Relaxed structures: P42/mnm RuO2(100) on P-62m CaP(10-10)

3 cells of RuO2(100) on 1 of CaP(10-10), with [01-1] along [0001]; the film is strained by +4.9% and −0.5% in the plane and −3.4% along its normal. The learned potential PET-MAD placed the film on the substrate, for up to three pairs of terminations. DFT then relaxed up to 6 Å on each side of the interface, with the rest of the substrate held and the rest of the film rigid, and the same atoms of each slab alone.

The interface (24 Ca, 36 O, 24 P and 18 Ru atoms), relaxed in r2SCAN+rVV10:
102
Lattice="5.7042 0 0 0 7.626 0 0 0 51.2" pbc="T T F"
Ca 2.852 5.466 6.698
P 1.105 7.566 6.732
P 4.591 7.575 6.731
Ca 0.001 2.434 6.974
P 1.726 3.79 8.819
P 3.979 3.786 8.815
Ca 2.852 1.046 8.866
Ca 5.702 6.144 8.935
Ca 0 2.622 10.928
P 1.147 0 11.079
P 4.557 0 11.079
Ca 2.852 5.176 11.238
Ca 2.852 1.363 13.12
P 1.147 3.813 13.28
P 4.557 3.813 13.28
Ca 0 6.451 13.447
P 1.734 0 15.481
P 3.97 0 15.481
Ca 0 2.349 15.481
Ca 2.852 4.9 15.481
Ca 0 6.451 17.516
P 1.147 3.813 17.683
P 4.557 3.813 17.683
Ca 2.852 1.363 17.842
Ca 2.852 5.176 19.725
P 1.147 0 19.884
P 4.557 0 19.884
Ca 0 2.638 20.051
Ca 2.852 1.087 22.086
P 1.734 3.813 22.086
P 3.97 3.813 22.086
Ca 0 6.162 22.086
Ca 0 2.638 24.12
P 1.147 0 24.287
P 4.557 0 24.287
Ca 2.852 5.176 24.447
Ca 2.852 1.414 26.253
P 1.136 3.764 26.591
P 4.551 3.768 26.557
Ca 5.695 6.372 26.571
P 1.771 7.553 28.402
P 3.951 7.593 28.437
Ca 2.853 4.912 28.83
Ca 5.691 2.201 28.9
Ca 0.015 6.521 30.446
O 0.362 1.021 30.948
Ca 2.643 1.232 30.927
P 4.665 3.994 31.048
O 1.854 5.218 31.163
P 1.161 3.732 31.257
O 3.891 7.306 31.71
Ru 3.58 5.573 32.529
Ru 5.397 0.603 32.691
O 1.595 1.113 33.246
Ru 1.648 2.998 33.34
O 5.246 6.399 33.436
O 3.282 3.89 33.57
O 2.338 6.344 33.958
O 4.247 1.248 34.076
O 0.251 3.936 34.092
Ru 2.621 0.439 34.895
Ru 4.434 3.073 34.944
Ru 0.667 5.676 34.857
O 2.746 2.285 35.719
O 0.919 7.394 35.738
O 4.679 4.869 35.776
O 5.648 2.293 36.208
O 1.828 4.838 36.187
O 3.769 7.362 36.22
Ru 5.391 0.53 37.068
Ru 1.567 3.08 37.07
Ru 3.48 5.612 37.075
O 1.312 1.319 37.953
O 3.213 3.861 37.953
O 5.114 6.403 37.953
O 4.162 1.325 38.328
O 0.359 3.866 38.328
O 2.26 6.408 38.328
Ru 2.538 0.517 39.222
Ru 4.439 3.059 39.222
Ru 0.636 5.601 39.222
O 2.807 2.271 40.096
O 4.708 4.813 40.096
O 0.905 7.355 40.096
O 5.66 2.275 40.516
O 1.857 4.817 40.516
O 3.759 7.359 40.516
Ru 5.397 0.516 41.39
Ru 1.595 3.058 41.39
Ru 3.496 5.6 41.39
O 1.326 1.301 42.272
O 3.228 3.843 42.272
O 5.129 6.385 42.272
O 4.219 1.277 42.721
O 0.416 3.819 42.721
O 2.318 6.361 42.721
Ru 2.47 0.556 43.567
Ru 4.371 3.098 43.567
Ru 0.568 5.64 43.567
O 2.987 2.15 44.484
O 4.888 4.692 44.484
O 1.085 7.234 44.484

The strained slab of P42/mnm RuO2(100) alone (36 O and 18 Ru atoms), relaxed in r2SCAN+rVV10:
54
Lattice="5.7042 0 0 0 7.626 0 0 0 25.92" pbc="T T F"
O 0.108 2.1 6.629
O 2.01 4.642 6.63
O 3.911 7.184 6.629
Ru 5.301 0.512 7.551
Ru 1.498 3.054 7.552
Ru 3.4 5.596 7.551
O 1.361 1.234 8.389
O 3.262 3.776 8.388
O 5.164 6.317 8.389
O 4.154 1.247 8.854
O 0.351 3.789 8.854
O 2.252 6.331 8.854
Ru 2.521 0.465 9.72
Ru 4.422 3.007 9.72
Ru 0.62 5.549 9.72
O 2.775 2.227 10.593
O 4.676 4.769 10.593
O 0.873 7.311 10.593
O 5.626 2.225 11.012
O 1.823 4.767 11.012
O 3.725 7.309 11.012
Ru 5.357 0.471 11.889
Ru 1.554 3.013 11.889
Ru 3.455 5.555 11.889
O 1.286 1.262 12.77
O 3.187 3.804 12.77
O 5.089 6.346 12.77
O 4.136 1.267 13.145
O 0.333 3.809 13.145
O 2.235 6.351 13.145
Ru 2.512 0.46 14.039
Ru 4.413 3.002 14.039
Ru 0.61 5.544 14.039
O 2.781 2.213 14.912
O 4.682 4.755 14.912
O 0.879 7.297 14.912
O 5.635 2.217 15.333
O 1.832 4.759 15.333
O 3.733 7.301 15.333
Ru 5.372 0.458 16.207
Ru 1.569 3 16.207
Ru 3.47 5.542 16.207
O 1.301 1.244 17.089
O 3.202 3.786 17.089
O 5.103 6.328 17.089
O 4.194 1.22 17.538
O 0.391 3.762 17.538
O 2.292 6.304 17.538
Ru 2.444 0.499 18.384
Ru 4.345 3.041 18.384
Ru 0.542 5.583 18.384
O 2.961 2.093 19.301
O 4.862 4.635 19.301
O 1.06 7.177 19.301
